Relaxed structures: Fm-3m TaC(100) on R-3m LiPb(11-20)

11 cells of TaC(100) on 6 of LiPb(11-20), with [01-3] along [1-10-1]; the film is strained by +1.0% and −4.4% in the plane and +0.5% along its normal. The learned potential PET-MAD placed the film on the substrate, for up to three pairs of terminations. DFT then relaxed up to 6 Å on each side of the interface, with the rest of the substrate held and the rest of the film rigid, and the same atoms of each slab alone.

The interface (66 C, 30 Li, 30 Pb and 66 Ta atoms), relaxed in r2SCAN+rVV10:
192
Lattice="-7.0423 0 0 3.4641 -14.959 0 0 0 38.4" pbc="T T F"
Li -0.063 -14.948 7.261
Li 3.458 -14.948 7.261
Pb -1.817 -12.453 7.263
Pb 1.704 -12.453 7.263
Li -3.565 -9.962 7.261
Li -0.044 -9.962 7.261
Pb -1.798 -7.467 7.263
Pb 1.723 -7.467 7.263
Li -3.546 -4.976 7.261
Li -0.025 -4.976 7.261
Pb -5.3 -2.481 7.263
Pb -1.779 -2.481 7.263
Pb -1.823 -14.945 9.706
Pb 1.698 -14.945 9.706
Pb -1.804 -9.959 9.706
Pb 1.717 -9.959 9.706
Pb -5.306 -4.973 9.706
Pb -1.785 -4.973 9.706
Li -3.571 -12.452 9.79
Li -0.05 -12.452 9.79
Li -3.552 -7.465 9.79
Li -0.031 -7.465 9.79
Li -3.533 -2.479 9.79
Li -0.012 -2.479 9.79
Pb -1.808 -12.466 12.231
Pb 1.713 -12.466 12.231
Li -3.559 -9.973 12.231
Li -0.038 -9.973 12.231
Pb -1.789 -7.479 12.231
Pb 1.732 -7.479 12.231
Li -3.54 -4.986 12.231
Li -0.019 -4.986 12.231
Pb -5.291 -2.493 12.231
Pb -1.77 -2.493 12.231
Li -3.521 0 12.231
Li 0 0 12.231
Li -0.01 -2.469 14.534
Li -0.028 -12.403 14.596
Li -3.569 -7.501 14.596
Li -3.558 -12.436 14.724
Li -0.037 -7.468 14.725
Li -3.532 -2.473 14.739
Pb -1.797 -14.912 14.832
Pb 1.678 -14.934 14.808
Pb -1.798 -9.954 14.814
Pb -5.277 -4.975 14.805
Pb -1.802 -4.999 14.829
Pb 1.721 -9.953 14.873
Pb -5.536 -2.47 17.015
Pb -1.534 -2.495 17.012
Pb 1.678 -12.579 17.206
Pb -1.542 -12.39 17.204
Pb -2.054 -7.532 17.203
Pb -5.273 -7.338 17.206
Li -3.719 -10.256 17.71
Li 0.121 -9.658 17.711
Li -3.75 -4.412 17.664
Li -3.315 -0.546 17.664
Li -2.818 -14.783 17.777
Li -0.781 -5.136 17.776
C -2.332 -14.718 19.934
C -3.874 -10.627 19.924
C 0.272 -9.287 19.925
C -1.27 -5.197 19.933
C -4.161 -3.857 19.919
C -2.905 -1.099 19.919
C 1.853 -13.36 19.997
C -1.007 -11.997 20.027
C -2.595 -7.917 20.027
C -5.456 -6.554 19.997
C -0.012 -2.477 20.025
Ta -3.105 -12.672 20.12
Ta 1.078 -11.325 20.132
Ta -1.801 -9.957 20.148
Ta -4.68 -8.589 20.131
Ta -0.498 -7.242 20.121
Ta -2.082 -3.151 20.091
Ta -4.985 -1.805 20.092
Ta -0.239 -14.016 20.153
Ta -3.363 -5.899 20.154
Ta 0.816 -4.514 20.157
Ta -0.84 -0.441 20.158
C -1.801 -9.957 22.249
C 0.791 -4.521 22.248
C -2.089 -3.161 22.241
C -4.977 -1.794 22.241
C -0.815 -0.433 22.248
Ta -2.304 -14.728 22.277
C -0.225 -14.038 22.256
Ta 1.865 -13.35 22.3
C -3.095 -12.68 22.25
Ta -1.018 -11.982 22.302
C 1.073 -11.317 22.257
Ta -3.894 -10.63 22.286
Ta 0.292 -9.284 22.286
C -4.676 -8.597 22.257
Ta -2.584 -7.933 22.302
C -0.507 -7.234 22.25
Ta -5.467 -6.565 22.3
C -3.377 -5.875 22.256
Ta -1.298 -5.186 22.277
Ta -4.162 -3.822 22.279
Ta -0.012 -2.477 22.288
Ta -2.904 -1.133 22.279
C -2.303 -14.717 24.519
Ta -0.22 -14.037 24.475
C 1.864 -13.359 24.525
Ta -3.093 -12.678 24.474
C -1.009 -11.998 24.527
Ta 1.076 -11.319 24.481
C -3.884 -10.637 24.522
Ta -1.801 -9.957 24.48
C 0.282 -9.277 24.522
Ta -4.679 -8.594 24.481
C -2.594 -7.916 24.527
Ta -0.509 -7.236 24.473
C -5.467 -6.555 24.525
Ta -3.383 -5.877 24.475
C -1.3 -5.197 24.519
Ta 0.782 -4.514 24.474
C -4.177 -3.838 24.517
Ta -2.097 -3.157 24.472
C -0.012 -2.478 24.526
Ta -4.97 -1.798 24.472
C -2.889 -1.117 24.517
Ta -0.806 -0.44 24.475
Ta -2.3 -14.716 26.743
C -0.216 -14.036 26.743
Ta 1.867 -13.356 26.743
C -3.092 -12.676 26.743
Ta -1.009 -11.996 26.743
C 1.075 -11.316 26.743
Ta -3.884 -10.636 26.743
C -1.801 -9.956 26.743
Ta 0.282 -9.276 26.743
C -4.677 -8.597 26.743
Ta -2.594 -7.916 26.743
C -0.51 -7.236 26.743
Ta -5.469 -6.557 26.743
C -3.386 -5.877 26.743
Ta -1.303 -5.197 26.743
C 0.78 -4.517 26.743
Ta -4.179 -3.837 26.743
C -2.095 -3.157 26.743
Ta -0.012 -2.477 26.743
C -4.971 -1.797 26.743
Ta -2.888 -1.117 26.743
C -0.804 -0.437 26.743
Ta -0.216 -14.035 28.922
Ta -3.092 -12.675 28.922
Ta 1.074 -11.315 28.922
Ta -1.801 -9.955 28.922
Ta -4.677 -8.595 28.922
Ta -0.511 -7.235 28.922
Ta -3.386 -5.875 28.922
Ta 0.78 -4.515 28.922
Ta -2.095 -3.155 28.922
Ta -4.971 -1.795 28.922
Ta -0.805 -0.435 28.922
C -2.3 -14.716 29.002
C 1.866 -13.356 29.002
C -1.009 -11.996 29.002
C -3.885 -10.636 29.002
C 0.281 -9.276 29.002
C -2.594 -7.916 29.002
C -5.47 -6.556 29.002
C -1.304 -5.196 29.002
C -4.179 -3.836 29.002
C -0.013 -2.477 29.002
C -2.888 -1.117 29.002
Ta -2.296 -14.711 31.072
Ta 1.871 -13.351 31.072
Ta -1.005 -11.991 31.072
Ta -3.881 -10.631 31.072
Ta 0.286 -9.271 31.072
Ta -2.59 -7.912 31.072
Ta -5.466 -6.552 31.072
Ta -1.299 -5.192 31.072
Ta -4.175 -3.832 31.072
Ta -0.008 -2.472 31.072
Ta -2.884 -1.112 31.072
C -0.212 -14.032 31.308
C -3.088 -12.672 31.308
C 1.079 -11.313 31.308
C -1.797 -9.953 31.308
C -4.673 -8.593 31.308
C -0.506 -7.233 31.308
C -3.382 -5.873 31.308
C 0.785 -4.513 31.308
C -2.091 -3.153 31.308
C -4.967 -1.793 31.308
C -0.8 -0.433 31.308

The strained slab of Fm-3m TaC(100) alone (66 C and 66 Ta atoms), relaxed in r2SCAN+rVV10:
132
Lattice="-7.0423 0 0 3.4641 -14.959 0 0 0 25.6" pbc="T T F"
C -2.3 -14.718 7.124
C 1.866 -13.358 7.124
C -1.009 -11.998 7.124
C -3.885 -10.638 7.124
C 0.281 -9.278 7.124
C -2.594 -7.918 7.124
C -5.47 -6.559 7.124
C -1.304 -5.199 7.124
C -4.179 -3.839 7.124
C -0.013 -2.479 7.124
C -2.889 -1.119 7.124
Ta -0.217 -14.038 7.336
Ta -3.093 -12.678 7.336
Ta 1.074 -11.318 7.336
Ta -1.802 -9.958 7.336
Ta -4.678 -8.598 7.336
Ta -0.511 -7.238 7.336
Ta -3.387 -5.878 7.336
Ta 0.78 -4.519 7.336
Ta -2.096 -3.159 7.336
Ta -4.972 -1.799 7.336
Ta -0.805 -0.439 7.336
C -0.217 -14.038 9.41
C -3.093 -12.678 9.41
C 1.073 -11.318 9.41
C -1.802 -9.958 9.41
C -4.678 -8.598 9.41
C -0.512 -7.238 9.41
C -3.387 -5.878 9.41
C 0.78 -4.519 9.41
C -2.096 -3.159 9.41
C -4.972 -1.799 9.41
C -0.806 -0.439 9.41
Ta -2.3 -14.717 9.489
Ta 1.866 -13.358 9.489
Ta -1.01 -11.998 9.489
Ta -3.886 -10.638 9.489
Ta 0.281 -9.278 9.489
Ta -2.595 -7.918 9.489
Ta -5.47 -6.558 9.49
Ta -1.304 -5.198 9.489
Ta -4.179 -3.838 9.489
Ta -0.013 -2.478 9.489
Ta -2.889 -1.119 9.489
Ta -0.216 -14.033 11.644
Ta -3.091 -12.674 11.644
Ta 1.075 -11.314 11.644
Ta -1.801 -9.954 11.644
Ta -4.676 -8.594 11.644
Ta -0.51 -7.233 11.644
Ta -3.385 -5.874 11.644
Ta 0.781 -4.514 11.644
Ta -2.095 -3.154 11.644
Ta -4.97 -1.794 11.644
Ta -0.804 -0.434 11.644
C -2.299 -14.714 11.704
C 1.868 -13.354 11.704
C -1.008 -11.994 11.704
C -3.884 -10.634 11.704
C 0.283 -9.273 11.704
C -2.593 -7.914 11.704
C -5.469 -6.554 11.704
C -1.302 -5.194 11.704
C -4.178 -3.835 11.704
C -0.011 -2.474 11.704
C -2.887 -1.114 11.704
Ta -2.3 -14.718 13.916
C -0.217 -14.038 13.916
Ta 1.866 -13.358 13.916
C -3.093 -12.678 13.916
Ta -1.009 -11.998 13.916
C 1.074 -11.318 13.916
Ta -3.885 -10.638 13.916
C -1.802 -9.958 13.916
Ta 0.281 -9.278 13.916
C -4.678 -8.598 13.916
Ta -2.594 -7.918 13.916
C -0.511 -7.238 13.916
Ta -5.47 -6.558 13.916
C -3.387 -5.878 13.916
Ta -1.304 -5.199 13.916
C 0.78 -4.518 13.916
Ta -4.179 -3.839 13.916
C -2.096 -3.159 13.916
Ta -0.013 -2.479 13.916
C -4.972 -1.799 13.916
Ta -2.888 -1.119 13.916
C -0.805 -0.439 13.916
Ta -0.217 -14.036 16.096
Ta -3.093 -12.676 16.096
Ta 1.074 -11.317 16.096
Ta -1.802 -9.957 16.096
Ta -4.678 -8.597 16.096
Ta -0.511 -7.237 16.096
Ta -3.387 -5.877 16.096
Ta 0.78 -4.517 16.096
Ta -2.096 -3.157 16.096
Ta -4.972 -1.797 16.096
Ta -0.805 -0.437 16.096
C -2.301 -14.717 16.175
C 1.866 -13.358 16.175
C -1.01 -11.998 16.175
C -3.886 -10.638 16.175
C 0.281 -9.278 16.175
C -2.595 -7.918 16.175
C -5.471 -6.558 16.175
C -1.304 -5.198 16.175
C -4.18 -3.838 16.175
C -0.013 -2.478 16.175
C -2.889 -1.118 16.175
Ta -2.296 -14.713 18.245
Ta 1.87 -13.353 18.245
Ta -1.006 -11.993 18.245
Ta -3.881 -10.633 18.245
Ta 0.285 -9.273 18.245
Ta -2.591 -7.913 18.245
Ta -5.466 -6.553 18.245
Ta -1.3 -5.194 18.245
Ta -4.176 -3.834 18.245
Ta -0.009 -2.474 18.245
Ta -2.885 -1.114 18.245
C -0.213 -14.034 18.482
C -3.088 -12.674 18.482
C 1.078 -11.314 18.482
C -1.797 -9.954 18.482
C -4.673 -8.595 18.482
C -0.507 -7.235 18.482
C -3.382 -5.875 18.482
C 0.784 -4.515 18.482
C -2.092 -3.155 18.482
C -4.967 -1.795 18.482
C -0.801 -0.435 18.482
